Relaxed surfaces of Hf5CN4 (R-3m)

Miller indices refer to the conventional cell with roughly a = 3.2 Å, c = 39.3 Å. A slab's termination, or an adsorbate's site, needn't be the most stable one. Unless it was free, the lattice is the bulk crystal's, which may come from another functional.

A (1 0 -1 10) slab (5 C, 25 Hf and 20 N atoms), relaxed in r2SCAN:
50
Lattice="3.2207 0 0 0 16.074 0 0 0 24.1717" pbc="T T F"
N 0 3.168 7.483
N 0 6.308 7.503
C 0 9.583 7.454
N 0 12.91 7.503
N 0 16.039 7.501
Hf 1.61 7.981 7.627
Hf 1.61 11.187 7.586
Hf 1.61 1.577 7.699
Hf 1.61 4.752 7.681
Hf 1.61 14.462 7.652
Hf 0 0.008 9.829
Hf 0 3.151 9.827
N 1.61 4.774 9.827
Hf 0 6.368 9.81
N 1.61 7.963 9.793
Hf 0 9.61 9.794
C 1.61 11.209 9.767
Hf 0 12.796 9.846
N 1.61 14.459 9.765
N 1.61 1.571 9.875
N 0 0.002 12.089
Hf 1.61 1.588 12.113
N 0 3.179 12.096
Hf 1.61 4.78 12.086
N 0 6.382 12.075
Hf 1.61 7.973 12.058
N 0 9.559 12.083
Hf 1.61 11.214 12.06
C 0 12.817 12.086
Hf 1.61 14.421 12.112
N 1.61 4.787 14.345
Hf 0 6.41 14.345
N 1.61 7.99 14.296
Hf 0 9.553 14.343
Hf 0 12.839 14.326
N 1.61 1.598 14.378
Hf 0 3.193 14.361
N 1.61 11.175 14.407
C 1.61 14.426 14.405
Hf 0 16.025 14.378
Hf 1.61 1.58 16.545
Hf 1.61 4.809 16.491
Hf 1.61 7.984 16.473
Hf 1.61 11.172 16.52
Hf 1.61 14.447 16.586
N 0 3.253 16.669
N 0 6.393 16.688
N 0 9.596 16.671
N 0 12.725 16.668
C 0 16.052 16.718

A (10-17) slab (10 C, 50 Hf and 40 N atoms), relaxed in r2SCAN:
100
Lattice="3.2207 0 0 0 29.277 0 0 0 27.4921" pbc="T T F"
Hf 0 0.196 7.706
N 1.61 1.689 7.741
N 0 16.54 7.898
Hf 1.61 17.813 8.083
Hf 0 3.19 8.213
N 1.61 4.754 8.298
N 0 19.453 8.267
Hf 0 6.341 8.637
Hf 1.61 21.02 8.599
C 1.61 7.928 8.714
C 0 22.596 8.693
Hf 0 9.488 9.071
Hf 1.61 24.145 9.063
N 1.61 11.157 9.223
N 0 25.795 9.227
Hf 1.61 27.289 9.427
Hf 0 12.647 9.595
N 1.61 14.215 9.746
Hf 0 15.776 9.793
N 0 28.927 9.789
Hf 1.61 1.244 10.046
N 1.61 17.442 10.166
N 0 2.857 10.312
Hf 0 19.05 10.538
Hf 1.61 4.414 10.594
N 0 5.983 10.749
N 1.61 20.638 10.688
Hf 1.61 7.596 11.049
Hf 0 22.251 11.014
C 0 9.179 11.227
C 1.61 23.838 11.216
Hf 1.61 10.726 11.534
Hf 0 25.411 11.527
N 0 12.398 11.682
N 1.61 27.054 11.687
Hf 1.61 13.986 12.022
Hf 0 28.613 11.962
N 0 15.528 12.182
N 1.61 0.884 12.318
Hf 1.61 17.11 12.429
Hf 0 2.482 12.516
N 1.61 4.057 12.835
N 0 18.683 12.773
Hf 1.61 20.274 12.923
Hf 0 5.631 13.006
N 1.61 7.197 13.284
N 0 21.831 13.283
Hf 0 8.846 13.495
Hf 1.61 23.487 13.467
C 1.61 10.419 13.746
C 0 25.058 13.746
Hf 0 11.993 13.997
Hf 1.61 26.629 14.025
N 1.61 13.642 14.208
N 0 28.285 14.209
Hf 0 15.208 14.486
Hf 1.61 0.565 14.569
N 0 2.156 14.719
N 1.61 16.782 14.658
Hf 0 18.357 14.976
Hf 1.61 3.729 15.063
N 1.61 19.955 15.174
N 0 5.311 15.31
Hf 1.61 6.853 15.47
Hf 0 21.503 15.53
N 0 8.441 15.81
N 1.61 23.062 15.805
Hf 1.61 10.113 15.958
Hf 0 24.705 15.965
C 0 11.66 16.265
C 1.61 26.278 16.276
Hf 1.61 13.243 16.443
Hf 0 27.865 16.478
N 0 14.856 16.743
N 1.61 0.201 16.804
Hf 1.61 16.425 16.898
Hf 0 1.789 16.955
N 0 17.982 17.18
N 1.61 3.397 17.327
Hf 1.61 19.595 17.446
Hf 0 5.063 17.699
N 1.61 6.624 17.746
N 0 21.189 17.703
Hf 0 8.191 17.897
Hf 1.61 22.827 18.065
N 1.61 9.682 18.269
N 0 24.321 18.265
Hf 0 11.351 18.421
Hf 1.61 25.971 18.429
C 1.61 12.911 18.778
C 0 27.52 18.799
Hf 0 14.498 18.855
Hf 1.61 29.096 18.893
N 0 1.386 19.225
N 1.61 16.085 19.194
Hf 0 17.649 19.279
Hf 1.61 3.026 19.409
N 0 4.299 19.594
N 1.61 19.15 19.751
Hf 0 20.643 19.786
